Relaxed point defects in Cu8GeS6 (Pmn21)

Each is one defect in a periodic cell, named by the atoms that it adds and removes. Nearby atoms may have rearranged, and its site needn't be the most stable one. Unless it was free, the lattice is the bulk crystal's, which may come from another functional.

Cu in place of one Ge atom (Cu33Ge3S24, charge -3), relaxed in r2SCAN:
60
Lattice="-7.0076 -6.9469 0 7.0076 -6.9469 0 0 -6.9469 9.7627" pbc="T T T"
S -0.058 -8.548 0
Cu -0.016 -13.121 0.108
Cu 0.024 -6.232 0.098
Cu 1.548 -2.345 0.937
Cu 1.639 -9.306 1.234
S -3.488 -6.996 1.183
S 3.539 -6.97 1.225
S 3.606 -10.485 1.325
Cu -1.754 -9.264 1.269
S -3.653 -10.508 1.384
Cu 5.549 -9.288 1.443
S 0.029 -5.013 2.116
Cu 1.489 -13.8 2.298
S 0.043 -12.052 2.322
Cu -1.378 -6.94 2.342
Cu 1.435 -6.925 2.302
Cu -1.463 -13.72 2.417
Cu -1.998 -4.464 3.266
Cu 2.078 -4.458 3.307
Cu 2.057 -11.122 3.425
Cu -2.114 -11.128 3.525
S 1.924 -8.795 3.545
S -1.926 -8.816 3.59
S -5.174 -8.732 3.592
S 5.187 -8.744 3.661
Cu 0.038 -5.909 4.129
Cu 0.005 -8.402 4.55
Cu -0.008 -12.123 4.58
Ge 0.036 -15.625 4.821
S 3.529 -12.295 4.802
S -3.552 -12.327 4.894
Cu 3.442 -7.678 4.906
Cu -3.494 -7.647 4.865
Cu -5.458 -11.854 5.926
Cu 5.446 -11.824 5.863
S 0.017 -13.831 6.073
Cu -1.917 -11.412 6.12
Cu 1.957 -11.351 6.065
S 0.008 -10.212 6.113
S -0.02 -6.822 6.16
S 0.02 -17.184 6.383
S 3.495 -8.869 7.032
Cu 2.099 -13.985 7.14
Cu -2.032 -14.082 7.181
Cu 4.918 -14.013 7.205
S -3.518 -8.834 7.16
Cu -5.001 -14.079 7.252
Cu -1.347 -9.526 7.935
Cu 1.339 -9.577 8.062
Cu -1.488 -16.507 8.255
Cu 1.462 -16.425 8.293
S -1.659 -12.18 8.435
S -5.342 -12.095 8.538
S 1.683 -12.13 8.45
S 5.327 -12.059 8.53
Cu -3.553 -15.328 9.177
Cu 3.609 -15.507 9.387
S -0.15 -8.49 9.608
Ge -3.476 -12.161 9.652
Ge 3.488 -12.155 9.686

Cu in place of one Ge atom (Cu33Ge3S24, charge -2, atomic moments summing to 0.9 μB), relaxed in r2SCAN:
60
Lattice="-7.0076 -6.9469 0 7.0076 -6.9469 0 0 -6.9469 9.7627" pbc="T T T"
S -0.015 -8.545 0.04
Cu -0.022 -13.126 0.115
Cu 0.025 -6.23 0.075
Cu 1.552 -2.338 0.937
Cu -1.773 -9.257 1.204
S -3.5 -6.972 1.194
S 3.538 -6.972 1.211
S 3.62 -10.476 1.332
Cu 1.662 -9.336 1.267
S -3.648 -10.499 1.39
Cu 5.56 -9.275 1.437
S 0.041 -5.046 2.118
Cu 1.464 -13.801 2.317
S 0.033 -12.037 2.318
Cu -1.39 -6.935 2.334
Cu 1.49 -6.94 2.333
Cu -1.464 -13.719 2.413
Cu -1.974 -4.425 3.28
Cu 2.076 -4.45 3.32
Cu 2.066 -11.144 3.406
Cu -2.145 -11.149 3.49
S -1.937 -8.816 3.573
S 1.94 -8.797 3.595
S -5.186 -8.741 3.595
S 5.196 -8.743 3.657
Cu 0.038 -5.91 4.131
Cu -0.009 -8.481 4.507
Cu -0.015 -12.126 4.574
Ge 0.036 -15.62 4.832
S 3.536 -12.292 4.793
S -3.56 -12.328 4.901
Cu 3.473 -7.691 4.946
Cu -3.509 -7.644 4.854
Cu -5.466 -11.857 5.948
Cu 5.431 -11.813 5.88
S 0.009 -13.822 6.077
Cu -1.924 -11.404 6.115
Cu 1.952 -11.373 6.072
S 0.005 -10.217 6.09
S -0.019 -6.836 6.13
S 0.003 -17.178 6.398
S 3.501 -8.868 7.046
Cu 2.086 -13.972 7.124
Cu -2.027 -14.08 7.194
Cu 4.919 -14.004 7.188
S -3.523 -8.816 7.159
Cu -5.01 -14.076 7.252
Cu -1.353 -9.517 7.931
Cu 1.357 -9.587 8.063
Cu -1.47 -16.515 8.292
Cu 1.447 -16.448 8.278
S -1.666 -12.162 8.435
S 1.677 -12.113 8.45
S -5.36 -12.086 8.537
S 5.336 -12.067 8.524
Cu -3.56 -15.259 9.166
Cu 3.627 -15.548 9.389
Ge -3.487 -12.148 9.647
S -0.139 -8.496 9.588
Ge 3.489 -12.147 9.679

Ge in place of one S atom (Cu32Ge5S23, charge -2), loosely relaxed in r2SCAN:
60
Lattice="-7.0076 -6.9469 0 7.0076 -6.9469 0 0 -6.9469 9.7627" pbc="T T T"
Cu 0.024 -6.214 0.026
S -0.054 -1.485 0.033
Cu -0.024 -13.066 0.184
Cu 1.664 -2.408 1.015
Cu 1.63 -9.243 1.147
Cu 5.346 -9.335 1.213
Cu -1.643 -9.225 1.16
S -3.57 -7.034 1.22
S 3.56 -7.016 1.24
S -3.471 -10.519 1.395
S 3.47 -10.537 1.401
S 0.021 -4.927 2.052
Cu 1.378 -13.872 2.339
Cu -1.399 -6.735 2.253
Cu 1.437 -6.721 2.253
Cu -1.425 -13.81 2.411
S -0.011 -12.058 2.365
Cu 4.976 -11.269 3.253
Cu -4.922 -11.202 3.251
Cu 1.943 -11.207 3.45
Cu -2.01 -11.149 3.498
S -1.792 -8.636 3.508
S 1.816 -8.614 3.49
S -5.172 -8.793 3.638
S 5.176 -8.795 3.661
Cu 0.05 -5.509 4.175
S 3.541 -12.395 4.693
Cu -0.029 -12.17 4.685
Ge 0.012 -15.699 4.847
S -3.637 -12.363 4.754
Ge 0.022 -8.755 4.802
Cu -3.47 -7.755 4.935
Cu 3.486 -7.712 4.954
Cu 5.214 -11.664 5.891
Cu -2.073 -11.482 6.045
S 0.01 -6.81 5.968
S 0.006 -13.945 6.116
Cu -5.203 -11.673 6.132
Cu 2.054 -11.465 6.052
S -0.025 -17.319 6.348
Ge -0.018 -10.438 6.362
S 3.473 -8.9 7.035
Cu 4.998 -13.998 7.127
S -3.46 -8.864 7.076
Cu -2.033 -14.129 7.221
Cu 2.056 -14.081 7.203
Cu 2.013 -7.112 7.171
Cu 1.32 -9.497 8.146
Cu -1.288 -9.383 8.094
Cu -1.512 -16.541 8.204
Cu 1.524 -16.54 8.226
S -1.73 -12.253 8.47
S 1.721 -12.176 8.48
S -5.36 -12.124 8.527
S 5.359 -12.126 8.5
Cu -3.573 -15.305 9.159
Cu 3.591 -15.335 9.224
S -0.013 -15.478 9.622
Ge -3.515 -12.203 9.7
Ge 3.532 -12.193 9.699

Ge in place of one S atom (Cu32Ge5S23, charge -1, atomic moments summing to 0.8 μB), loosely relaxed in r2SCAN:
60
Lattice="-7.0076 -6.9469 0 7.0076 -6.9469 0 0 -6.9469 9.7627" pbc="T T T"
Cu 0.015 -6.231 0.041
Cu -0.011 -13.164 0.131
Cu 1.663 -2.415 1.024
Cu 5.345 -9.292 1.11
Cu 1.63 -9.266 1.168
Cu -1.631 -9.245 1.169
S -3.567 -7.021 1.208
S 3.568 -7.02 1.25
S -3.47 -10.519 1.392
S 3.498 -10.516 1.415
S 0.005 -4.946 2.076
Cu 1.436 -6.736 2.244
Cu 1.377 -13.887 2.32
S 0.02 -12.054 2.349
Cu -1.426 -6.731 2.257
Cu -1.395 -13.803 2.404
Cu -4.932 -11.209 3.243
Cu 4.933 -11.246 3.29
Cu -2.022 -11.166 3.491
Cu 1.905 -11.056 3.522
S -1.837 -8.626 3.511
S 1.802 -8.628 3.522
S -5.181 -8.79 3.625
S 5.171 -8.773 3.635
Cu 0.026 -5.501 4.2
Cu -0.048 -12.244 4.646
S 3.444 -12.345 4.709
Ge 0.005 -15.689 4.834
S -3.646 -12.362 4.754
Ge -0.027 -8.706 4.789
Cu -3.517 -7.705 4.951
Cu 3.487 -7.708 4.951
Cu 5.181 -11.672 5.865
S -0.011 -6.816 5.994
S 0.061 -13.935 6.129
Cu -5.175 -11.6 6.145
Cu -2.057 -11.523 6.051
Cu 2.136 -11.362 6.227
S -0.052 -17.32 6.321
Ge -0.02 -10.447 6.29
S 3.522 -8.859 7.043
Cu 4.972 -14.043 7.145
S -3.461 -8.904 7.071
Cu 2.02 -7.098 7.15
Cu -1.995 -14.069 7.197
Cu 2.113 -14.074 7.233
Cu 1.345 -9.568 8.052
Cu 1.519 -16.559 8.236
Cu -1.451 -16.506 8.198
Cu -1.38 -9.623 8.166
S -1.705 -12.185 8.483
S 1.743 -12.201 8.511
S 5.355 -12.151 8.491
S -5.354 -12.114 8.524
Cu -3.522 -15.292 9.166
Cu 3.542 -15.313 9.217
S 0.005 -15.48 9.641
Ge -3.519 -12.181 9.705
Ge 3.561 -12.197 9.711
S -0.006 -8.516 9.666

Ge in place of one Cu atom (Cu31Ge5S24, charge +1), loosely relaxed in r2SCAN:
60
Lattice="-7.0076 -6.9469 0 7.0076 -6.9469 0 0 -6.9469 9.7627" pbc="T T T"
Ge 0.05 -13.387 0.121
Cu -0.008 -6.199 0.122
Cu 1.646 -9.27 1.128
Cu 1.587 -2.392 1.104
Cu -1.619 -9.284 1.229
S -3.555 -6.961 1.194
S 3.585 -6.979 1.189
S -3.499 -10.487 1.373
S 3.523 -10.463 1.355
Cu 5.493 -9.289 1.41
S 0.009 -5.024 2.176
Cu 1.452 -13.691 2.349
Cu -1.466 -6.793 2.34
Cu 1.514 -6.785 2.307
Cu -1.447 -13.723 2.417
S -0.04 -11.922 2.539
Cu -4.954 -11.288 3.292
Cu 4.946 -11.318 3.3
Cu 2.055 -11.153 3.267
Cu -2.073 -11.161 3.444
S -5.2 -8.727 3.538
S -1.847 -8.719 3.61
S 1.841 -8.705 3.573
S 5.158 -8.73 3.628
Cu 0.005 -5.569 4.321
S 3.41 -12.325 4.715
Cu 0.023 -12.146 4.741
Ge 0.011 -15.63 4.785
S -3.515 -12.345 4.753
Ge 0.011 -8.689 4.778
Cu -3.536 -7.68 4.919
Cu 3.488 -7.7 4.964
Cu 5.088 -11.56 5.925
Cu -5.136 -11.512 5.965
S 0.024 -13.902 6.13
S -0.009 -6.936 6.094
S -0.032 -17.306 6.238
Cu -2.038 -11.521 6.19
S 0.016 -10.367 6.229
Cu 2.058 -11.486 6.259
S -3.567 -8.891 7.035
Cu 4.88 -14.049 7.12
S 3.536 -8.892 7.064
Cu -4.938 -14.057 7.17
Cu -2.044 -14.058 7.197
Cu 2.07 -14.019 7.232
Cu -1.619 -9.689 7.99
Cu -1.376 -16.423 8.164
Cu 1.393 -16.45 8.215
Cu 1.6 -9.654 8.192
S 5.309 -12.115 8.349
S -5.267 -12.04 8.344
S -1.66 -12.163 8.462
S 1.674 -12.13 8.512
Cu -3.471 -15.32 9.231
Cu 3.483 -15.319 9.207
S -0.123 -8.874 9.505
S -0.032 -15.435 9.707
Ge -3.499 -12.127 9.656
Ge 3.546 -12.144 9.669
